Relaxed point defects in Sc4O4Se3 (Amm2)

Each is one defect in a periodic cell, named by the atoms that it adds and removes. Nearby atoms may have rearranged, and its site needn't be the most stable one. Unless it was free, the lattice is the bulk crystal's, which may come from another functional.

N in place of one O atom (NO19Sc20Se15, charge -1), loosely relaxed in r2SCAN:
55
Lattice="-8.048 -1.7899 5.8334 -8.048 -1.7899 -5.8334 0 -8.9493 5.8334" pbc="T T T"
Sc -8.044 -1.797 -5.751
Se -8.048 -3.61 -3.563
Sc -9.985 -5.374 -1.85
Sc -6.029 -1.795 -1.814
O -12.07 -5.375 -1.151
N -4.022 -1.788 -1.172
O -8.033 -8.949 -0.926
O -8.058 -5.381 -0.929
O -8.059 -1.795 -0.917
O -10.024 -7.166 -0.751
O -14.106 -3.577 -0.752
O -10.033 -3.585 -0.752
O -6.096 -3.606 -0.734
Sc -4.023 -3.529 -0.071
Sc -12.07 -3.578 -0.041
Sc -8.047 -7.163 0.086
Sc -8.051 -3.582 0.081
Se -5.231 -8.938 1.934
Se -13.282 -5.369 1.934
Se -10.851 -5.372 1.929
Se -13.291 -8.939 1.958
Se -10.866 -8.932 1.96
Se -5.243 -5.361 1.954
Se -2.814 -5.369 1.959
Se -5.23 -1.774 1.976
Se -2.803 -1.786 1.97
Se -8.049 -8.979 2.262
Se -8.038 -5.395 2.263
Se -8.043 -1.812 2.272
Sc -14.155 -10.734 3.987
Sc -9.978 -10.739 3.995
Sc -14.157 -7.155 3.988
Sc -9.986 -7.158 3.986
Sc -6.103 -7.163 3.987
Sc -1.938 -7.165 3.989
Sc -10.062 -3.585 4.019
Sc -6.117 -3.581 3.992
O -12.07 -10.733 4.683
O -12.072 -7.165 4.669
O -4.019 -7.155 4.668
O -8.045 -7.165 4.901
O -8.034 -3.585 4.918
O -14.116 -8.942 5.086
O -10.029 -8.943 5.08
O -6.087 -8.926 5.097
O -1.948 -8.924 5.097
O -10.002 -5.398 5.098
O -6.063 -5.375 5.081
Sc -4.019 -8.998 5.767
Sc -12.069 -8.935 5.788
Sc -4.022 -5.38 5.786
Sc -8.04 -8.956 5.913
Sc -8.049 -5.372 5.914
Se -10.853 -10.723 7.766
Se -8.054 -7.185 8.111

N in place of one O atom (NO19Sc20Se15, charge +1), loosely relaxed in r2SCAN:
55
Lattice="-8.048 -1.7899 5.8334 -8.048 -1.7899 -5.8334 0 -8.9493 5.8334" pbc="T T T"
Se -7.59 -3.568 -3.744
Sc -10.062 -5.382 -1.79
Sc -5.985 -1.822 -1.794
O -8.021 -8.958 -1.056
O -12.061 -5.379 -1.085
N -4.02 -1.807 -1.098
O -8.083 -5.376 -1.048
O -10.058 -7.203 -0.74
O -14.091 -3.609 -0.722
O -10.071 -3.564 -0.746
O -6.079 -3.601 -0.697
Sc -8.068 -7.182 -0.017
Sc -12.069 -3.586 0.023
Sc -8.067 -3.561 -0.019
Sc -4.016 -3.542 0.004
Se -10.502 -5.381 1.946
Se -11.105 -8.962 2.015
Se -5.439 -8.959 1.957
Se -13.082 -5.408 1.994
Se -5.347 -5.382 1.982
Se -2.797 -5.362 1.999
Se -4.994 -1.774 2.038
Se -2.407 -1.755 1.966
Se -8.404 -8.98 2.11
Se -7.859 -5.404 2.085
Se -7.855 -1.768 2.134
Sc -14.088 -10.767 4.041
Sc -10.071 -10.718 4.036
Sc -10.057 -7.195 4.033
Sc -6.049 -7.173 4.033
Sc -2.004 -7.176 4
Sc -14.098 -7.15 4.045
Sc -6.071 -3.571 4.005
Sc -10.128 -3.588 4.056
O -12.083 -7.177 4.745
O -4.051 -7.16 4.713
O -12.094 -10.734 4.766
O -8.087 -10.744 4.771
O -8.031 -7.174 4.784
O -8.069 -3.583 4.79
O -6.078 -8.965 5.091
O -14.117 -8.946 5.095
O -10.062 -8.949 5.128
O -1.985 -8.903 5.091
O -10.023 -5.431 5.092
O -6.055 -5.348 5.075
Sc -8.036 -8.976 5.815
Sc -4.039 -8.999 5.805
Sc -8.051 -5.367 5.804
Sc -4.039 -5.393 5.822
Sc -8.066 -1.799 5.817
Sc -12.098 -8.939 5.867
Se -10.915 -10.762 7.805
Se -5.63 -7.195 7.789
Se -8.345 -7.125 7.932

N in place of one O atom (NO19Sc20Se15, atomic moments summing to 0.7 μB), relaxed in r2SCAN:
55
Lattice="-8.048 -1.7899 5.8334 -8.048 -1.7899 -5.8334 0 -8.9493 5.8334" pbc="T T T"
Sc -8.057 -1.797 -5.815
Se -7.733 -3.562 -3.687
Sc -10.033 -5.4 -1.814
Sc -6.006 -1.822 -1.808
O -12.059 -5.39 -1.123
N -4.021 -1.805 -1.129
O -8.017 -8.954 -1.015
O -8.077 -5.375 -1.001
O -10.055 -3.575 -0.757
O -10.045 -7.203 -0.743
O -14.094 -3.61 -0.738
O -6.086 -3.603 -0.709
Sc -8.056 -7.173 0.024
Sc -12.068 -3.6 -0.007
Sc -8.064 -3.566 0.023
Sc -4.02 -3.547 -0.025
Se -10.597 -5.405 1.94
Se -11.079 -8.97 1.989
Se -5.393 -8.958 1.95
Se -13.084 -5.418 1.962
Se -5.285 -5.39 1.97
Se -2.833 -5.389 1.976
Se -5.033 -1.798 2.008
Se -2.511 -1.787 1.968
Se -8.296 -8.933 2.152
Se -7.912 -5.361 2.159
Sc -14.108 -10.766 4.022
Sc -10.04 -10.723 4.022
Sc -14.126 -7.15 4.021
Sc -10.031 -7.189 4.012
Sc -6.079 -7.168 4.011
Sc -1.969 -7.175 3.983
Sc -10.105 -3.589 4.04
Sc -6.095 -3.585 3.987
O -12.087 -10.74 4.737
O -12.082 -7.177 4.705
O -4.049 -7.162 4.685
O -8.079 -10.741 4.825
O -8.038 -7.17 4.83
O -8.064 -3.58 4.831
O -6.085 -8.955 5.082
O -14.117 -8.945 5.086
O -10.054 -8.948 5.11
O -1.974 -8.906 5.086
O -10.018 -5.422 5.087
O -6.061 -5.354 5.077
Sc -4.036 -8.996 5.786
Sc -12.093 -8.936 5.837
Sc -8.054 -5.364 5.848
Sc -4.035 -5.397 5.805
Sc -8.038 -8.963 5.856
Se -10.916 -10.757 7.787
Se -5.53 -7.165 7.797
Se -7.927 -10.707 8.003
Se -8.245 -7.11 7.999

One interstitial H atom (HO20Sc20Se15, charge +1), loosely relaxed in r2SCAN:
56
Lattice="-8.048 -1.7899 5.8334 -8.048 -1.7899 -5.8334 0 -8.9493 5.8334" pbc="T T T"
Se -8.045 -3.513 -3.517
H -4.024 -1.434 -2.228
Sc -6.322 -1.791 -1.879
Sc -9.987 -5.377 -1.836
Sc -6.134 -5.346 -1.833
O -4.02 -1.736 -1.29
O -12.067 -5.379 -1.146
O -8.033 -8.938 -0.906
O -8.053 -5.354 -0.896
O -6.082 -3.535 -0.751
O -10.025 -7.167 -0.746
O -14.093 -3.573 -0.746
O -10.045 -3.588 -0.745
Sc -12.069 -3.59 -0.031
Sc -4.024 -3.635 -0.032
Sc -8.02 -10.712 0.109
Sc -8.045 -7.149 0.089
Sc -8.079 -3.575 0.114
Se -5.265 -5.375 1.947
Se -2.841 -5.384 1.948
Se -5.21 -1.821 1.908
Se -2.784 -1.801 1.927
Se -13.321 -8.957 1.958
Se -10.879 -8.963 1.954
Se -5.233 -8.965 1.957
Se -13.285 -5.39 1.954
Se -10.856 -5.389 1.955
Se -8.038 -8.899 2.308
Se -8.048 -5.314 2.316
Sc -14.148 -10.738 4.005
Sc -10.029 -10.738 4.012
Sc -6.114 -7.175 4.009
Sc -1.911 -7.174 4.004
Sc -9.973 -7.14 3.995
Sc -9.771 -3.583 3.954
Sc -6.068 -3.584 4.005
O -12.071 -10.734 4.7
O -4.015 -7.182 4.702
O -12.082 -7.14 4.689
O -8.046 -7.145 4.931
O -8.118 -10.722 4.956
O -7.979 -3.572 4.957
O -6.091 -8.967 5.096
O -1.948 -8.962 5.092
O -14.115 -8.934 5.086
O -10.044 -8.921 5.088
O -6.046 -5.383 5.09
O -10.02 -5.333 5.08
Sc -12.079 -8.934 5.796
Sc -4.02 -8.885 5.843
Sc -4.012 -5.373 5.799
Sc -8.016 -5.373 5.945
Sc -8.068 -8.919 5.951
Se -10.818 -10.751 7.796
Se -8.083 -7.1 8.136
Se -8.019 -10.698 8.154

One interstitial H atom (HO20Sc20Se15, charge -1), relaxed in r2SCAN:
56
Lattice="-8.048 -1.7899 5.8334 -8.048 -1.7899 -5.8334 0 -8.9493 5.8334" pbc="T T T"
Se -7.887 -3.455 -3.537
Sc -9.994 -5.393 -1.8
Sc -6.122 -1.799 -1.792
O -12.072 -5.364 -1.151
O -4.014 -1.799 -1.122
O -8.069 -8.947 -0.982
O -8.067 -5.36 -0.861
O -14.138 -3.573 -0.817
O -10.046 -7.181 -0.714
O -10.033 -3.552 -0.726
O -6.069 -3.585 -0.728
Sc -12.115 -3.548 -0.092
Sc -4.02 -3.603 -0.037
Sc -8.04 -10.72 0.055
Sc -8.032 -7.181 0.075
Sc -8.068 -3.58 0.127
Se -13.377 -8.82 1.904
Se -5.274 -5.397 1.944
Se -13.143 -5.292 1.942
Se -5.069 -1.823 1.919
Se -10.985 -8.933 1.978
Se -5.5 -8.918 1.951
Se -10.726 -5.383 1.981
Se -2.882 -5.368 1.96
Se -2.62 -1.805 1.993
Se -8.28 -8.981 2.274
Se -7.987 -5.49 2.345
Se -8.291 -2.052 2.357
Sc -14.241 -10.732 3.796
Sc -14.189 -7.15 3.984
Sc -1.981 -7.156 3.986
Sc -10 -3.585 4.008
Sc -6.144 -3.581 3.974
Sc -9.968 -10.698 4.053
Sc -9.953 -7.208 4.053
Sc -6.134 -7.145 4.054
O -12.094 -10.732 4.645
O -12.088 -7.163 4.679
O -4.046 -7.143 4.703
O -8.022 -10.71 5.008
O -14.144 -8.948 5.023
O -8.024 -7.201 5.028
O -8.072 -3.589 4.957
O -6.035 -8.958 5.117
O -2.003 -8.927 5.098
O -10.021 -5.4 5.116
O -6.08 -5.331 5.107
O -10.058 -8.954 5.161
Sc -12.115 -8.964 5.758
Sc -4.018 -8.942 5.819
Sc -4.039 -5.348 5.818
Sc -8.062 -5.364 5.968
Sc -7.927 -8.962 6.149
Se -11.118 -10.751 7.794
H -6.828 -9.035 7.767
Se -8.222 -6.929 8.227

One interstitial H atom (HO20Sc20Se15, atomic moments summing to 0.6 μB), loosely relaxed in r2SCAN:
56
Lattice="-8.048 -1.7899 5.8334 -8.048 -1.7899 -5.8334 0 -8.9493 5.8334" pbc="T T T"
Se -7.957 -3.58 -3.538
Sc -9.992 -5.379 -1.817
Sc -6.115 -5.352 -1.824
Sc -6.114 -1.78 -1.811
O -12.067 -5.359 -1.133
O -4.018 -1.782 -1.127
O -8.041 -8.951 -0.949
O -8.054 -5.377 -0.9
O -14.116 -3.571 -0.76
O -10.036 -7.169 -0.721
O -10.028 -3.568 -0.723
O -6.068 -3.565 -0.735
Sc -12.076 -3.569 -0.032
Sc -4.019 -3.582 -0.031
Sc -8.052 -10.726 0.081
Sc -8.045 -7.174 0.089
Sc -8.055 -3.587 0.093
Se -13.404 -8.889 1.944
Se -5.11 -1.773 1.944
Se -10.985 -8.954 1.974
Se -5.381 -8.919 1.966
Se -10.807 -5.354 1.969
Se -2.91 -5.352 1.974
Se -13.224 -5.318 1.956
Se -5.317 -5.344 1.954
Se -2.681 -1.781 1.982
Se -8.203 -8.997 2.276
Se -8.062 -5.438 2.31
Se -8.16 -1.924 2.316
Sc -14.148 -10.722 3.974
Sc -9.983 -10.721 4.031
Sc -9.977 -7.17 4.005
Sc -6.113 -7.139 4.031
Sc -1.957 -7.146 3.99
Sc -10.003 -3.582 4.013
Sc -6.116 -3.572 4.006
O -12.079 -10.727 4.695
O -12.08 -7.15 4.69
O -4.042 -7.143 4.702
O -8.042 -10.726 4.946
O -8.037 -7.169 4.948
O -8.063 -3.576 4.932
O -14.118 -8.939 5.078
O -10.036 -8.939 5.126
O -6.062 -8.945 5.111
O -1.992 -8.924 5.096
O -10.028 -5.381 5.104
O -6.076 -5.339 5.105
Sc -12.079 -8.931 5.804
Sc -4.021 -8.934 5.806
Sc -4.028 -5.353 5.815
Sc -8.059 -5.36 5.938
Sc -8.03 -8.941 5.983
Se -11.005 -10.723 7.801
H -7.004 -9.252 7.863
Se -8.228 -7.104 8.14
